Relaxed surfaces of ZnFe3N (Pm-3m)

Miller indices refer to the conventional cell with roughly a = 3.7 Å. A slab's termination, or an adsorbate's site, needn't be the most stable one. Unless it was free, the lattice is the bulk crystal's, which may come from another functional.

A (100) slab (9 Fe, 3 N and 3 Zn atoms, net moment 23.2 μB), relaxed in r2SCAN with the first 5 atoms held:
15
Lattice="3.7982 0 0 0 3.7982 0 0 0 23.6354" pbc="T T F"
Fe 1.899 0 10.868
Fe 0 1.899 10.868
N 1.899 1.899 10.868
Zn 0 0 12.767
Fe 1.899 1.899 12.767
N 1.899 1.899 6.9
Fe 1.899 0 7.194
Fe 0 1.899 7.194
Fe 1.899 1.899 8.927
Zn 0 0 8.992
N 1.899 1.899 14.623
Fe 1.899 0 14.708
Fe 0 1.899 14.708
Zn 0 0 16.64
Fe 1.899 1.899 16.607

A (111) slab (30 Fe, 10 N and 10 Zn atoms, net moment 77.1 μB), relaxed in r2SCAN:
50
Lattice="5.3714 0 0 0 9.3036 0 0 0 25.1044" pbc="T T F"
N 0 9.296 7.031
Zn 0 3.065 7.992
Fe 0 7.772 8.023
Fe 1.338 0.692 8.053
Fe 4.034 0.692 8.053
Zn 2.686 7.595 8.114
Fe 2.686 3.131 8.235
Fe 1.388 5.215 8.34
Fe 3.984 5.215 8.34
N 2.686 1.45 9.183
N 0 6.272 9.181
Zn 0 0.008 10.32
Fe 1.37 2.319 10.332
Fe 4.002 2.319 10.332
Fe 2.686 9.253 10.345
Zn 2.686 4.647 10.44
Fe 0 4.75 10.391
Fe 1.332 7.001 10.373
Fe 4.039 7.001 10.373
N 0 3.134 11.395
N 2.686 7.76 11.505
Fe 1.324 8.569 12.543
Fe 4.047 8.569 12.543
Fe 0 1.551 12.552
Zn 2.686 1.551 12.552
Fe 1.324 3.836 12.561
Fe 4.047 3.836 12.561
Zn 0 6.202 12.552
Fe 2.686 6.202 12.552
N 2.686 4.645 13.599
N 0 9.271 13.71
Fe 1.332 5.403 14.731
Fe 4.039 5.403 14.731
Fe 0 7.655 14.714
Zn 2.686 7.758 14.664
Fe 1.37 0.782 14.773
Fe 4.002 0.782 14.773
Zn 0 3.093 14.785
Fe 2.686 3.152 14.759
N 2.686 1.651 15.922
N 0 6.133 15.923
Fe 1.388 7.19 16.765
Fe 3.984 7.19 16.765
Fe 2.686 9.274 16.869
Zn 2.686 4.81 16.99
Zn 0 0.036 17.112
Fe 1.338 2.409 17.051
Fe 4.034 2.409 17.051
Fe 0 4.633 17.081
N 0 3.109 18.073

A (210) slab (42 Fe, 14 N and 14 Zn atoms, net moment 107.3 μB), relaxed in r2SCAN with the first 24 atoms held:
70
Lattice="7.5963 0 0 0 8.493 0 0 0 26.0301" pbc="T T F"
Zn 0 3.397 11.316
Zn 3.798 3.397 11.316
Fe 1.899 7.644 11.316
Fe 5.697 7.644 11.316
Fe 1.899 1.699 12.166
Fe 5.697 1.699 12.166
Fe 0 5.945 12.166
N 1.899 5.945 12.166
Fe 3.798 5.945 12.166
N 5.697 5.945 12.166
Zn 0 0 13.015
Zn 3.798 0 13.015
Fe 1.899 4.246 13.015
Fe 5.697 4.246 13.015
Fe 0 2.548 13.864
N 1.899 2.548 13.864
Fe 3.798 2.548 13.864
N 5.697 2.548 13.864
Fe 1.899 6.794 13.864
Fe 5.697 6.794 13.864
Fe 1.899 0.849 14.714
Fe 5.697 0.849 14.714
Zn 0 5.096 14.714
Zn 3.798 5.096 14.714
N 1.9 7.595 7.062
N 5.696 7.595 7.062
Fe 0 7.848 7.192
Fe 3.798 7.856 7.2
Zn 0 1.714 8.032
Zn 3.798 1.715 8.057
Fe 1.903 6.113 8.211
Fe 5.693 6.113 8.211
Fe 1.898 0.106 8.654
Fe 5.699 0.106 8.654
Fe 0 4.154 8.735
Fe 3.798 4.162 8.742
N 1.9 4.298 8.69
N 5.696 4.298 8.69
Fe 1.892 2.615 9.526
Fe 5.704 2.615 9.526
Zn 0 6.813 9.675
Zn 3.798 6.824 9.682
N 1.887 0.887 10.429
N 5.71 0.887 10.429
Fe 0 0.839 10.535
Fe 1.9 5.035 10.495
Fe 5.697 5.035 10.495
Fe 3.798 0.856 10.597
N 1.843 7.625 15.524
N 5.754 7.625 15.524
Fe 3.798 7.696 15.461
Fe 1.915 3.412 15.651
Fe 5.681 3.412 15.651
Zn 0 1.65 16.334
Fe 2.11 5.871 16.318
Fe 5.486 5.871 16.318
Fe 0 7.228 16.385
Zn 3.798 1.725 16.495
Fe 2.056 0.01 17.223
Fe 5.541 0.01 17.223
Fe 0 4.441 17.232
Fe 3.798 4.244 17.437
N 1.886 4.363 17.568
N 5.71 4.363 17.568
Fe 1.755 2.43 17.883
Fe 5.842 2.43 17.883
Zn 3.798 6.911 18.127
Fe 1.251 6.36 18.433
Fe 6.345 6.36 18.433
Zn 0 0.288 18.575

A (310) slab (54 Fe, 18 N and 18 Zn atoms, net moment 140.1 μB), relaxed in r2SCAN:
90
Lattice="7.5963 0 0 0 12.0109 0 0 0 24.9498" pbc="T T F"
Fe 5.697 4.292 7.358
Fe 1.899 9.389 7.381
N 1.899 2.358 7.514
N 5.697 2.38 7.457
Fe 0.019 2.532 7.727
Fe 3.78 2.532 7.727
Zn 4.087 8.311 7.71
Zn 7.307 8.311 7.71
Fe 1.899 7.08 8.186
Fe 1.899 0.745 8.497
Fe 5.697 0.738 8.465
Fe 5.697 6.515 8.475
N 1.899 10.867 8.652
Zn 0.059 4.937 8.782
Zn 3.74 4.937 8.782
Fe 3.799 10.718 8.832
Fe 7.595 10.718 8.832
N 5.697 10.884 8.769
Fe 1.899 3.163 9.223
Fe 5.697 3.002 9.373
Fe 5.697 9.135 9.499
Fe 1.899 9.144 9.725
Zn 3.806 1.206 10.072
Zn 7.588 1.206 10.072
Fe 0.003 7.204 10.141
Fe 3.796 7.204 10.141
N 1.899 7.267 10.151
N 5.697 7.339 10.237
Fe 1.899 5.425 10.583
Fe 1.899 11.438 10.626
Fe 5.697 5.449 10.681
Fe 5.697 11.378 10.661
N 1.899 3.581 11.088
Fe 0.009 3.627 11.24
Fe 3.789 3.627 11.24
N 5.697 3.604 11.187
Zn 3.824 9.644 11.331
Zn 7.571 9.644 11.331
Fe 1.899 1.778 11.806
Fe 5.697 1.797 11.847
Fe 1.899 7.79 11.952
Fe 5.697 7.849 12.037
Fe 0 0 12.475
Fe 3.798 0 12.475
N 5.697 0.007 12.454
Zn 0 6.005 12.475
Zn 3.798 6.005 12.475
N 1.899 12.004 12.496
Fe 1.899 4.162 12.913
Fe 5.697 4.22 12.998
Fe 1.899 10.214 13.102
Fe 5.697 10.233 13.144
Zn 0.025 2.367 13.619
Zn 3.773 2.367 13.619
Fe 3.807 8.383 13.71
Fe 7.588 8.383 13.71
N 1.899 8.406 13.762
N 5.697 8.43 13.862
Fe 1.899 0.633 14.289
Fe 5.697 0.573 14.323
Fe 1.899 6.562 14.269
Fe 5.697 6.585 14.366
N 1.899 4.671 14.713
N 5.697 4.744 14.799
Fe 3.801 4.807 14.809
Fe 7.594 4.807 14.809
Zn 0.008 10.805 14.878
Zn 3.79 10.805 14.878
Fe 5.697 2.867 15.225
Fe 1.899 2.875 15.451
Fe 1.899 9.009 15.577
Fe 5.697 8.848 15.726
Fe 0.001 1.293 16.118
Fe 3.797 1.293 16.118
N 1.899 1.126 16.181
Zn 3.857 7.074 16.168
Zn 7.538 7.074 16.168
N 5.697 1.143 16.297
Fe 1.899 5.496 16.475
Fe 1.899 11.273 16.485
Fe 5.697 11.266 16.452
Fe 5.697 4.931 16.764
Zn 0.289 3.699 17.24
Zn 3.509 3.699 17.24
Fe 3.817 9.479 17.223
Fe 7.578 9.479 17.223
N 5.697 9.653 17.435
N 1.899 9.631 17.493
Fe 5.697 2.622 17.568
Fe 1.899 7.719 17.592
